Relaxed structures from a DFT study of Mg in place of Zn at the 180° domain wall on (10-10) in wurtzite ZnO

They can include metastable forms and reference structures, such as a clean host or a free molecule. Learned potentials proposed many of the starting structures, and made any amorphous part.

The defect with the wall at one place (MgO108Zn107), relaxed in r2SCAN+rVV10:
216
Lattice="10.3901 0 0 0 9.6779 0 0.0026 1.6118 25.273" pbc="T T T"
O 2.94 2.33 0.973
Zn 4.967 2.33 0.99
O 8.135 2.33 0.973
Zn 10.162 2.33 0.99
O 2.94 5.556 0.973
Zn 4.966 5.556 0.99
O 8.135 5.556 0.974
Zn 10.162 5.556 0.992
O 2.94 8.782 0.973
Zn 4.966 8.783 0.99
O 8.135 8.782 0.973
Zn 10.161 8.783 0.99
O 0.365 0.717 1.903
Zn 2.34 0.717 1.882
O 5.56 0.717 1.903
Zn 7.535 0.717 1.883
O 0.365 3.943 1.903
Zn 2.34 3.943 1.882
O 5.56 3.943 1.902
Zn 7.535 3.943 1.883
O 0.365 7.17 1.903
Zn 2.34 7.169 1.882
O 5.559 7.169 1.902
Zn 7.534 7.17 1.883
O 2.955 0.717 3.756
Zn 4.925 0.717 3.769
O 8.151 0.717 3.756
Zn 10.12 0.717 3.769
O 2.955 3.943 3.756
Zn 4.925 3.943 3.769
O 8.151 3.943 3.756
Zn 10.12 3.943 3.769
O 2.955 7.169 3.756
Zn 4.925 7.169 3.769
O 8.15 7.169 3.756
Zn 10.12 7.169 3.769
O 0.358 2.33 4.691
Zn 2.328 2.33 4.678
O 5.553 2.33 4.69
Zn 7.523 2.33 4.678
O 0.358 5.556 4.69
Zn 2.328 5.556 4.677
O 5.553 5.556 4.69
Zn 7.523 5.556 4.677
O 0.358 8.782 4.69
Zn 2.328 8.782 4.677
O 5.553 8.782 4.691
Zn 7.523 8.782 4.678
O 2.963 2.33 6.544
O 8.158 2.33 6.544
O 2.963 5.556 6.544
O 8.158 5.556 6.543
O 2.962 8.782 6.544
O 8.158 8.782 6.544
Zn 4.938 2.33 6.564
Zn 10.133 2.33 6.564
Zn 4.938 5.556 6.564
Zn 10.133 5.556 6.564
Zn 4.937 8.782 6.564
Zn 10.133 8.782 6.564
O 0.343 0.717 7.473
Zn 2.369 0.717 7.456
O 5.538 0.717 7.473
Zn 7.565 0.717 7.456
O 0.343 3.943 7.473
Zn 2.37 3.943 7.456
O 5.538 3.943 7.473
Zn 7.565 3.943 7.455
O 0.343 7.169 7.473
Zn 2.37 7.169 7.456
O 5.538 7.169 7.473
Zn 7.564 7.169 7.455
Zn 0.385 0.716 9.435
O 2.411 0.717 9.418
Zn 5.581 0.717 9.436
O 7.607 0.717 9.418
Zn 0.386 3.943 9.435
O 2.412 3.943 9.419
Zn 5.58 3.943 9.435
O 7.607 3.943 9.418
Zn 0.386 7.169 9.435
O 2.412 7.169 9.419
Zn 5.58 7.169 9.435
O 7.607 7.169 9.418
Zn 3.011 2.33 10.329
O 4.987 2.33 10.347
Zn 8.206 2.33 10.328
O 10.181 2.33 10.346
Zn 3.011 5.556 10.329
O 4.987 5.556 10.347
Zn 8.207 5.556 10.329
O 10.182 5.556 10.347
Zn 3.011 8.782 10.329
O 4.987 8.782 10.347
Zn 8.207 8.781 10.328
O 10.182 8.781 10.347
Zn 0.428 2.33 12.209
O 2.397 2.33 12.202
Zn 5.622 2.33 12.211
O 7.592 2.33 12.201
Zn 0.428 5.557 12.211
O 2.397 5.555 12.203
Zn 5.622 5.556 12.212
O 7.591 5.556 12.201
Zn 0.428 8.78 12.211
O 2.397 8.782 12.203
Zn 5.622 8.781 12.212
O 7.591 8.78 12.201
Zn 3.021 3.942 13.133
O 4.994 3.942 13.136
Zn 8.216 3.943 13.128
O 10.189 3.943 13.133
Zn 3.021 7.168 13.131
O 4.994 7.169 13.136
Zn 8.216 7.168 13.131
O 10.189 7.168 13.137
Zn 3.021 10.395 13.132
O 4.994 10.395 13.136
Zn 8.215 10.394 13.128
O 10.188 10.394 13.132
Zn 0.423 3.938 14.994
O 2.398 3.94 14.997
Zn 5.62 3.943 14.999
O 7.593 3.943 14.993
Zn 0.425 7.168 15.001
O 2.397 7.168 14.996
Zn 5.62 7.168 14.999
O 7.593 7.168 14.996
Zn 0.423 10.398 14.994
O 2.397 10.396 14.997
Zn 5.62 10.394 14.999
O 7.593 10.393 14.993
Zn 3.027 2.329 15.935
O 4.999 2.329 15.932
Zn 8.223 2.329 15.916
O 10.195 2.329 15.934
Zn 3.02 5.555 15.927
O 4.994 5.555 15.929
Zn 8.219 5.555 15.926
O 10.192 5.553 15.93
Zn 3.02 8.781 15.926
O 4.994 8.781 15.929
Zn 8.219 8.781 15.926
O 10.192 8.783 15.93
Mg 0.416 2.329 17.791
O 2.379 2.328 17.79
Zn 5.635 2.329 17.792
O 7.61 2.329 17.789
Zn 0.423 5.554 17.798
O 2.398 5.553 17.791
Zn 5.619 5.555 17.792
O 7.592 5.556 17.789
Zn 0.424 8.779 17.797
O 2.398 8.782 17.791
Zn 5.619 8.78 17.791
O 7.592 8.78 17.789
Zn 3.028 3.934 18.715
O 4.999 3.939 18.721
Zn 8.223 3.95 18.724
O 10.195 3.936 18.721
Zn 3.022 7.167 18.719
O 4.995 7.168 18.723
Zn 8.217 7.168 18.721
O 10.189 7.167 18.726
Zn 3.028 10.399 18.716
O 4.999 10.396 18.721
Zn 8.223 10.386 18.724
O 10.195 10.398 18.72
Zn 0.423 3.947 20.587
O 2.398 3.942 20.581
Zn 5.619 3.941 20.588
O 7.592 3.942 20.585
Zn 0.424 7.168 20.59
O 2.397 7.168 20.583
Zn 5.618 7.168 20.588
O 7.591 7.168 20.584
Zn 0.422 10.387 20.585
O 2.398 10.393 20.581
Zn 5.619 10.394 20.588
O 7.592 10.393 20.585
Zn 3.024 2.329 21.506
O 4.995 2.329 21.517
Zn 8.223 2.329 21.507
O 10.193 2.328 21.514
Zn 3.026 5.554 21.506
O 4.996 5.554 21.517
Zn 8.221 5.555 21.51
O 10.19 5.556 21.519
Zn 3.026 8.781 21.506
O 4.996 8.781 21.517
Zn 8.22 8.78 21.51
O 10.19 8.78 21.52
Zn 0.415 2.329 23.388
O 2.391 2.329 23.371
Zn 5.61 2.329 23.389
O 7.586 2.329 23.371
Zn 0.416 5.555 23.392
O 2.391 5.555 23.371
Zn 5.61 5.555 23.39
O 7.585 5.555 23.373
Zn 0.416 8.781 23.392
O 2.391 8.781 23.371
Zn 5.61 8.781 23.39
O 7.585 8.781 23.374
Zn 2.985 3.942 24.284
O 5.011 3.942 24.3
Zn 8.18 3.942 24.284
O 10.206 3.941 24.301
Zn 2.985 7.168 24.283
O 5.011 7.168 24.301
Zn 8.18 7.168 24.285
O 10.206 7.168 24.302
Zn 2.985 10.394 24.283
O 5.011 10.394 24.3
Zn 8.18 10.394 24.284
O 10.206 10.394 24.301

The defect with the wall at one place (MgO108Zn107), relaxed in r2SCAN+rVV10:
216
Lattice="10.3901 0 0 0 9.6779 0 0.0026 1.6118 25.273" pbc="T T T"
O 2.946 2.329 0.978
Zn 4.973 2.329 0.996
O 8.141 2.329 0.979
Zn 10.167 2.329 0.995
O 2.946 5.555 0.979
Zn 4.973 5.555 0.996
O 8.141 5.555 0.979
Zn 10.167 5.555 0.996
O 2.946 8.781 0.979
Zn 4.973 8.781 0.996
O 8.141 8.781 0.979
Zn 10.168 8.782 0.996
O 0.371 0.717 1.907
Zn 2.347 0.717 1.889
O 5.567 0.716 1.908
Zn 7.542 0.716 1.89
O 0.371 3.942 1.907
Zn 2.347 3.942 1.889
O 5.567 3.942 1.908
Zn 7.542 3.942 1.89
O 0.372 7.168 1.906
Zn 2.347 7.168 1.889
O 5.566 7.168 1.907
Zn 7.542 7.168 1.89
O 2.962 0.717 3.762
Zn 4.932 0.716 3.772
O 8.156 0.716 3.763
Zn 10.126 0.717 3.772
O 2.962 3.941 3.762
Zn 4.932 3.942 3.772
O 8.156 3.942 3.763
Zn 10.126 3.941 3.772
O 2.962 7.168 3.762
Zn 4.931 7.168 3.772
O 8.157 7.168 3.762
Zn 10.126 7.168 3.77
O 0.365 2.329 4.697
Zn 2.338 2.329 4.692
O 5.56 2.329 4.697
Zn 7.533 2.329 4.692
O 0.366 5.555 4.693
Zn 2.339 5.554 4.689
O 5.56 5.555 4.696
Zn 7.533 5.556 4.693
O 0.366 8.781 4.693
Zn 2.339 8.782 4.689
O 5.56 8.781 4.696
Zn 7.533 8.78 4.693
O 2.962 2.329 6.556
Zn 4.935 2.329 6.561
O 8.157 2.329 6.556
Zn 10.13 2.329 6.562
O 2.962 5.554 6.554
Zn 4.934 5.554 6.56
O 8.157 5.557 6.557
Zn 10.132 5.559 6.555
O 2.962 8.782 6.554
Zn 4.934 8.781 6.56
O 8.157 8.779 6.557
Zn 10.132 8.777 6.555
O 0.363 0.714 7.491
Zn 2.336 0.716 7.487
O 5.561 0.716 7.489
Zn 7.535 0.716 7.487
O 0.363 3.944 7.491
Zn 2.336 3.942 7.487
O 5.561 3.942 7.489
Zn 7.535 3.942 7.487
O 0.36 7.168 7.494
Zn 2.332 7.168 7.477
O 5.556 7.168 7.492
Zn 7.527 7.168 7.495
O 2.963 0.717 9.349
O 2.963 3.941 9.349
O 2.945 7.168 9.35
O 8.175 7.167 9.35
Zn 4.936 0.716 9.352
O 8.157 0.714 9.351
Zn 10.132 0.716 9.359
Zn 4.936 3.942 9.352
O 8.157 3.943 9.351
Zn 10.132 3.941 9.359
Zn 4.92 7.167 9.353
Mg 10.139 7.168 9.352
O 0.367 2.329 10.286
Zn 2.339 2.329 10.281
O 5.56 2.329 10.284
Zn 7.533 2.329 10.28
Zn 2.332 5.547 10.285
O 0.361 5.56 10.281
O 5.556 5.557 10.282
Zn 7.527 5.561 10.276
O 0.361 8.776 10.281
Zn 2.332 8.789 10.285
O 5.556 8.778 10.282
Zn 7.527 8.774 10.276
O 2.964 2.329 12.144
Zn 4.937 2.329 12.148
O 8.159 2.329 12.143
Zn 10.134 5.549 12.146
O 2.964 5.554 12.145
Zn 4.937 5.555 12.148
O 8.158 5.555 12.141
O 2.964 8.781 12.145
Zn 4.937 8.78 12.148
O 8.158 8.781 12.141
Zn 10.134 8.787 12.146
Zn 10.131 2.329 12.15
O 0.366 3.941 13.08
Zn 2.336 3.941 13.07
O 5.56 3.942 13.077
Zn 7.53 3.942 13.066
O 0.363 7.168 13.074
Zn 2.333 7.168 13.068
O 5.561 7.168 13.077
Zn 7.532 7.168 13.067
O 0.366 10.395 13.08
Zn 2.336 10.395 13.07
O 5.56 10.393 13.077
Zn 7.53 10.393 13.066
O 2.971 3.942 14.934
O 8.165 3.942 14.931
O 2.97 7.168 14.932
Zn 4.946 7.168 14.949
O 8.165 7.168 14.932
Zn 10.141 7.168 14.948
O 2.971 10.394 14.934
O 8.165 10.393 14.931
Zn 4.947 3.942 14.95
Zn 10.14 3.942 14.952
Zn 4.947 10.394 14.95
Zn 10.14 10.394 14.952
Zn 2.377 2.329 15.845
Zn 7.572 2.329 15.843
Zn 2.377 5.555 15.844
Zn 7.572 5.555 15.843
Zn 2.377 8.78 15.844
Zn 7.571 8.78 15.843
O 0.35 2.329 15.862
O 5.546 2.329 15.861
O 0.35 5.556 15.861
O 5.545 5.555 15.861
O 0.35 8.78 15.861
O 5.545 8.78 15.861
Zn 0.392 2.329 17.825
O 2.419 2.329 17.808
Zn 5.588 2.329 17.823
O 7.614 2.329 17.806
Zn 0.392 5.555 17.823
O 2.419 5.555 17.807
Zn 5.588 5.555 17.823
O 7.614 5.555 17.806
Zn 0.392 8.78 17.823
O 2.419 8.781 17.807
Zn 5.587 8.781 17.823
O 7.614 8.781 17.806
Zn 3.019 3.942 18.715
O 4.994 3.942 18.735
Zn 8.214 3.942 18.715
O 10.189 3.942 18.736
Zn 3.019 7.168 18.715
O 4.994 7.168 18.736
Zn 8.214 7.168 18.715
O 10.189 7.168 18.736
Zn 3.019 10.393 18.716
O 4.995 10.394 18.736
Zn 8.214 10.394 18.715
O 10.189 10.393 18.736
Zn 0.434 3.942 20.602
O 2.404 3.942 20.589
Zn 5.629 3.942 20.602
O 7.599 3.942 20.589
Zn 0.434 7.168 20.602
O 2.404 7.168 20.589
Zn 5.629 7.168 20.602
O 7.599 7.168 20.589
Zn 0.434 10.393 20.602
O 2.404 10.393 20.589
Zn 5.629 10.394 20.602
O 7.599 10.394 20.589
Zn 3.032 2.329 21.511
O 5.001 2.329 21.523
Zn 8.227 2.329 21.51
O 10.196 2.329 21.523
Zn 3.032 5.555 21.511
O 5.001 5.555 21.524
Zn 8.227 5.555 21.511
O 10.196 5.555 21.524
Zn 3.032 8.78 21.511
O 5.001 8.781 21.524
Zn 8.227 8.781 21.511
O 10.196 8.78 21.524
Zn 0.422 2.329 23.397
O 2.397 2.328 23.377
Zn 5.617 2.329 23.397
O 7.592 2.328 23.377
Zn 0.422 5.554 23.397
O 2.397 5.554 23.377
Zn 5.617 5.554 23.397
O 7.592 5.554 23.377
Zn 0.422 8.78 23.398
O 2.397 8.78 23.377
Zn 5.617 8.78 23.397
O 7.592 8.78 23.377
Zn 2.991 3.941 24.289
O 5.017 3.942 24.306
Zn 8.185 3.941 24.289
O 10.212 3.941 24.306
Zn 2.991 7.167 24.289
O 5.017 7.167 24.306
Zn 8.185 7.167 24.289
O 10.212 7.167 24.306
Zn 2.991 10.393 24.289
O 5.017 10.394 24.306
Zn 8.185 10.393 24.289
O 10.212 10.393 24.306

The defect with the wall at one place (MgO108Zn107), relaxed in r2SCAN+rVV10:
216
Lattice="10.3901 0 0 0 9.6779 0 0.0026 1.6118 25.273" pbc="T T T"
O 2.94 2.33 0.973
Zn 4.967 2.33 0.989
O 8.135 2.33 0.973
Zn 10.162 2.33 0.989
O 2.94 5.556 0.973
Zn 4.967 5.556 0.989
O 8.135 5.556 0.973
Zn 10.162 5.556 0.989
O 2.94 8.782 0.973
Zn 4.967 8.783 0.99
O 8.135 8.782 0.973
Zn 10.162 8.782 0.99
O 0.365 0.717 1.901
Zn 2.34 0.717 1.882
O 5.56 0.718 1.902
Zn 7.535 0.717 1.882
O 0.365 3.943 1.901
Zn 2.34 3.943 1.882
O 5.56 3.943 1.901
Zn 7.535 3.943 1.882
O 0.365 7.169 1.901
Zn 2.34 7.169 1.882
O 5.56 7.169 1.902
Zn 7.535 7.169 1.882
O 2.956 0.716 3.756
Zn 4.925 0.717 3.768
O 8.151 0.717 3.756
Zn 10.121 0.718 3.768
O 2.956 3.942 3.756
Zn 4.925 3.943 3.768
O 8.151 3.943 3.755
Zn 10.121 3.942 3.767
O 2.956 7.168 3.756
Zn 4.925 7.169 3.768
O 8.151 7.168 3.756
Zn 10.121 7.169 3.767
O 0.359 2.33 4.69
Zn 2.329 2.329 4.678
O 5.553 2.33 4.69
Zn 7.522 2.33 4.677
O 0.358 5.556 4.689
Zn 2.328 5.556 4.678
O 5.553 5.556 4.69
Zn 7.523 5.555 4.677
O 0.358 8.782 4.689
Zn 2.328 8.781 4.678
O 5.553 8.782 4.69
Zn 7.523 8.782 4.677
O 2.962 2.329 6.545
O 8.157 2.33 6.543
O 2.962 5.555 6.545
O 8.158 5.555 6.543
O 2.962 8.781 6.544
O 8.157 8.781 6.544
Zn 4.937 2.329 6.564
Zn 10.132 2.33 6.562
Zn 4.937 5.555 6.563
Zn 10.133 5.554 6.563
Zn 4.937 8.781 6.563
Zn 10.132 8.781 6.561
O 0.342 0.716 7.47
Zn 2.37 0.716 7.458
O 5.537 0.716 7.473
Zn 7.563 0.717 7.454
O 0.342 3.942 7.474
Zn 2.369 3.942 7.456
O 5.538 3.942 7.473
Zn 7.565 3.942 7.456
O 0.343 7.168 7.47
Zn 2.371 7.169 7.457
O 5.536 7.168 7.472
Zn 7.563 7.168 7.454
Zn 0.38 0.713 9.43
O 2.411 0.714 9.421
Zn 5.578 0.717 9.435
O 7.605 0.718 9.417
Zn 0.384 3.942 9.437
O 2.41 3.942 9.42
Zn 5.579 3.943 9.435
O 7.606 3.943 9.419
Zn 0.381 7.171 9.429
O 2.412 7.17 9.42
Zn 5.579 7.168 9.434
O 7.606 7.168 9.417
Zn 3.009 2.329 10.329
O 4.985 2.33 10.347
Zn 8.206 2.33 10.329
O 10.182 2.327 10.348
Zn 3.009 5.556 10.329
O 4.984 5.556 10.347
Zn 8.207 5.556 10.329
O 10.182 5.557 10.348
Zn 3.015 8.781 10.337
Zn 8.21 8.782 10.319
O 4.989 8.781 10.35
O 10.185 8.78 10.351
Zn 0.425 2.33 12.217
O 2.396 2.328 12.204
Zn 5.621 2.33 12.211
O 7.59 2.331 12.202
Zn 0.426 5.555 12.216
O 2.397 5.556 12.203
Zn 5.621 5.556 12.211
O 7.589 5.555 12.201
Mg 0.415 8.782 12.207
O 2.377 8.782 12.203
Zn 5.635 8.782 12.211
O 7.605 8.782 12.202
Zn 3.019 3.942 13.131
O 4.992 3.943 13.136
Zn 8.213 3.944 13.131
O 10.186 3.943 13.137
Zn 3.024 7.175 13.126
O 4.995 7.172 13.134
Zn 8.219 7.162 13.135
O 10.191 7.173 13.133
Zn 3.024 10.388 13.127
O 4.996 10.392 13.135
Zn 8.219 10.403 13.136
O 10.192 10.389 13.133
Zn 0.423 3.943 15
O 2.395 3.943 14.996
Zn 5.618 3.943 14.999
O 7.59 3.943 14.996
Zn 0.422 7.164 14.997
O 2.396 7.169 14.993
Zn 5.619 7.169 14.999
O 7.59 7.169 14.997
Zn 0.421 10.4 14.996
O 2.396 10.395 14.993
Zn 5.619 10.395 14.999
O 7.591 10.395 14.997
Zn 3.02 2.329 15.925
O 4.993 2.33 15.929
Zn 8.214 2.331 15.928
O 10.187 2.331 15.931
Zn 3.02 5.557 15.925
O 4.993 5.556 15.928
Zn 8.214 5.556 15.928
O 10.187 5.555 15.93
Zn 3.019 8.782 15.925
O 4.992 8.782 15.928
Zn 8.217 8.782 15.927
O 10.19 8.781 15.926
Zn 0.423 2.33 17.793
O 2.396 2.33 17.788
Zn 5.618 2.33 17.792
O 7.591 2.33 17.79
Zn 0.423 5.556 17.793
O 2.396 5.556 17.788
Zn 5.618 5.556 17.792
O 7.59 5.556 17.79
Zn 0.423 8.782 17.79
O 2.396 8.782 17.789
Zn 5.618 8.782 17.791
O 7.591 8.782 17.789
Zn 3.021 3.943 18.718
O 4.994 3.943 18.723
Zn 8.217 3.943 18.721
O 10.189 3.943 18.723
Zn 3.021 7.169 18.719
O 4.994 7.169 18.723
Zn 8.216 7.169 18.72
O 10.189 7.17 18.722
Zn 3.022 10.395 18.719
O 4.994 10.395 18.722
Zn 8.217 10.395 18.72
O 10.189 10.394 18.722
Zn 0.424 3.943 20.587
O 2.397 3.943 20.582
Zn 5.618 3.943 20.587
O 7.591 3.943 20.583
Zn 0.423 7.169 20.587
O 2.396 7.169 20.582
Zn 5.618 7.169 20.587
O 7.591 7.169 20.583
Zn 0.424 10.395 20.586
O 2.397 10.395 20.582
Zn 5.618 10.395 20.587
O 7.591 10.395 20.583
Zn 3.026 2.33 21.506
O 4.995 2.33 21.516
Zn 8.221 2.33 21.507
O 10.19 2.329 21.515
Zn 3.026 5.556 21.507
O 4.995 5.556 21.516
Zn 8.221 5.556 21.507
O 10.19 5.556 21.515
Zn 3.026 8.781 21.507
O 4.995 8.782 21.516
Zn 8.221 8.782 21.507
O 10.19 8.782 21.516
Zn 0.415 2.329 23.389
O 2.39 2.329 23.371
Zn 5.61 2.33 23.389
O 7.585 2.329 23.371
Zn 0.415 5.556 23.389
O 2.39 5.555 23.371
Zn 5.61 5.556 23.389
O 7.585 5.556 23.371
Zn 0.415 8.781 23.389
O 2.391 8.781 23.371
Zn 5.61 8.782 23.389
O 7.585 8.782 23.371
Zn 2.984 3.942 24.283
O 5.01 3.943 24.299
Zn 8.179 3.943 24.284
O 10.206 3.942 24.299
Zn 2.984 7.168 24.283
O 5.011 7.169 24.299
Zn 8.179 7.168 24.283
O 10.206 7.168 24.299
Zn 2.984 10.395 24.283
O 5.011 10.395 24.3
Zn 8.179 10.394 24.284
O 10.206 10.395 24.299

The defect with the wall at one place (MgO108Zn107), relaxed in r2SCAN+rVV10:
216
Lattice="10.3901 0 0 0 9.6779 0 0.0026 1.6118 25.273" pbc="T T T"
O 2.939 2.33 0.973
Zn 4.966 2.33 0.989
O 8.135 2.33 0.973
Zn 10.162 2.33 0.988
O 2.94 5.556 0.974
Zn 4.966 5.556 0.989
O 8.134 5.556 0.973
Zn 10.161 5.556 0.988
O 2.939 8.782 0.973
Zn 4.966 8.782 0.989
O 8.134 8.782 0.973
Zn 10.161 8.782 0.989
O 0.365 0.717 1.901
Zn 2.34 0.717 1.884
O 5.56 0.717 1.901
Zn 7.535 0.718 1.883
O 0.365 3.943 1.9
Zn 2.34 3.943 1.884
O 5.56 3.943 1.901
Zn 7.535 3.943 1.883
O 0.365 7.169 1.901
Zn 2.34 7.169 1.883
O 5.56 7.169 1.902
Zn 7.535 7.169 1.883
O 2.955 0.716 3.757
Zn 4.925 0.717 3.766
O 8.15 0.717 3.756
Zn 10.119 0.717 3.765
O 2.955 3.942 3.757
Zn 4.924 3.943 3.766
O 8.15 3.942 3.756
Zn 10.12 3.942 3.765
O 2.955 7.168 3.757
Zn 4.924 7.169 3.767
O 8.15 7.168 3.756
Zn 10.12 7.168 3.765
O 0.358 2.33 4.689
Zn 2.331 2.329 4.685
O 5.553 2.329 4.691
Zn 7.525 2.33 4.683
O 0.358 5.555 4.689
Zn 2.331 5.556 4.685
O 5.553 5.556 4.691
Zn 7.525 5.555 4.683
O 0.358 8.781 4.689
Zn 2.331 8.781 4.685
O 5.553 8.782 4.691
Zn 7.526 8.782 4.683
O 8.15 2.329 6.548
O 8.15 5.554 6.548
O 2.955 8.78 6.55
O 8.15 8.78 6.549
O 2.956 2.328 6.551
Zn 4.928 2.328 6.556
Zn 10.123 2.33 6.554
O 2.956 5.555 6.551
Zn 4.928 5.554 6.556
Zn 10.123 5.553 6.554
Zn 4.928 8.781 6.556
Zn 10.123 8.781 6.553
O 0.359 0.716 7.478
Zn 2.328 0.715 7.475
O 5.551 0.715 7.485
Zn 7.521 0.717 7.47
O 0.357 3.942 7.484
Zn 2.327 3.941 7.473
O 5.553 3.941 7.484
Zn 7.522 3.942 7.473
O 0.358 7.167 7.478
Zn 2.327 7.168 7.474
O 5.551 7.168 7.484
Zn 7.521 7.167 7.47
O 2.961 0.713 9.342
O 8.157 0.718 9.334
Zn 10.135 0.712 9.349
O 2.962 3.941 9.339
O 8.157 3.942 9.338
O 2.962 7.17 9.341
O 8.157 7.165 9.334
Zn 10.134 7.17 9.349
Zn 4.937 0.715 9.359
Zn 4.937 3.941 9.356
Zn 10.133 3.942 9.358
Zn 4.938 7.169 9.357
Zn 7.563 2.329 10.25
Zn 2.368 5.554 10.25
Zn 7.563 5.554 10.25
Zn 7.567 8.781 10.242
O 0.341 2.327 10.268
Zn 2.367 2.329 10.25
O 5.536 2.328 10.267
O 0.342 5.556 10.267
O 5.535 5.555 10.267
O 0.331 8.78 10.267
Zn 2.361 8.78 10.253
O 5.543 8.78 10.269
Zn 0.383 2.33 12.234
O 2.413 2.328 12.213
Zn 5.578 2.331 12.229
O 7.603 2.331 12.213
Zn 0.384 5.556 12.233
O 2.414 5.557 12.213
Zn 5.577 5.556 12.228
O 7.602 5.555 12.212
Mg 0.386 8.782 12.219
O 2.38 8.782 12.222
Zn 5.601 8.782 12.23
O 7.631 8.782 12.208
Zn 3.01 3.942 13.123
O 4.985 3.943 13.142
Zn 8.205 3.944 13.123
O 10.18 3.943 13.142
Zn 3.015 7.174 13.12
O 4.989 7.174 13.139
Zn 8.211 7.16 13.128
O 10.184 7.172 13.137
Zn 3.016 10.39 13.12
O 4.989 10.391 13.139
Zn 8.212 10.405 13.129
O 10.185 10.391 13.138
Zn 0.425 3.943 15.006
O 2.394 3.943 14.996
Zn 5.621 3.943 15.006
O 7.59 3.943 14.996
Zn 0.424 7.163 15.001
O 2.396 7.168 14.994
Zn 5.621 7.169 15.006
O 7.589 7.169 14.997
Zn 0.423 10.4 15.002
O 2.396 10.395 14.994
Zn 5.621 10.395 15.006
O 7.59 10.395 14.998
Zn 3.019 2.329 15.924
O 4.992 2.33 15.929
Zn 8.213 2.331 15.926
O 10.186 2.331 15.932
Zn 3.019 5.556 15.924
O 4.992 5.556 15.929
Zn 8.214 5.556 15.926
O 10.187 5.555 15.931
Zn 3.017 8.782 15.924
O 4.991 8.782 15.929
Zn 8.216 8.782 15.925
O 10.189 8.781 15.926
Zn 0.423 2.33 17.795
O 2.395 2.329 17.789
Zn 5.618 2.33 17.793
O 7.59 2.33 17.79
Zn 0.423 5.556 17.794
O 2.396 5.556 17.789
Zn 5.618 5.556 17.793
O 7.59 5.556 17.79
Zn 0.423 8.782 17.791
O 2.395 8.782 17.789
Zn 5.618 8.782 17.792
O 7.591 8.782 17.789
Zn 3.021 3.943 18.718
O 4.993 3.943 18.723
Zn 8.216 3.943 18.72
O 10.188 3.943 18.724
Zn 3.021 7.169 18.719
O 4.993 7.169 18.723
Zn 8.216 7.169 18.72
O 10.188 7.169 18.722
Zn 3.021 10.395 18.719
O 4.993 10.395 18.723
Zn 8.216 10.395 18.719
O 10.188 10.394 18.722
Zn 0.423 3.943 20.588
O 2.396 3.943 20.582
Zn 5.617 3.944 20.588
O 7.59 3.943 20.583
Zn 0.423 7.17 20.587
O 2.395 7.169 20.582
Zn 5.618 7.17 20.587
O 7.591 7.17 20.583
Zn 0.423 10.395 20.587
O 2.396 10.395 20.582
Zn 5.618 10.396 20.587
O 7.591 10.395 20.582
Zn 3.025 2.33 21.507
O 4.994 2.33 21.516
Zn 8.22 2.33 21.507
O 10.189 2.33 21.515
Zn 3.025 5.557 21.507
O 4.994 5.557 21.516
Zn 8.22 5.556 21.507
O 10.189 5.557 21.515
Zn 3.025 8.782 21.507
O 4.994 8.783 21.516
Zn 8.22 8.783 21.507
O 10.189 8.783 21.516
Zn 0.414 2.33 23.388
O 2.389 2.33 23.371
Zn 5.609 2.33 23.389
O 7.584 2.33 23.371
Zn 0.414 5.556 23.389
O 2.389 5.556 23.371
Zn 5.609 5.556 23.389
O 7.584 5.556 23.371
Zn 0.414 8.782 23.389
O 2.39 8.782 23.372
Zn 5.609 8.782 23.389
O 7.585 8.782 23.371
Zn 2.982 3.943 24.284
O 5.009 3.943 24.299
Zn 8.178 3.943 24.284
O 10.205 3.943 24.298
Zn 2.983 7.169 24.284
O 5.011 7.169 24.3
Zn 8.178 7.169 24.283
O 10.205 7.169 24.299
Zn 2.983 10.395 24.284
O 5.01 10.395 24.299
Zn 8.178 10.395 24.284
O 10.205 10.395 24.299
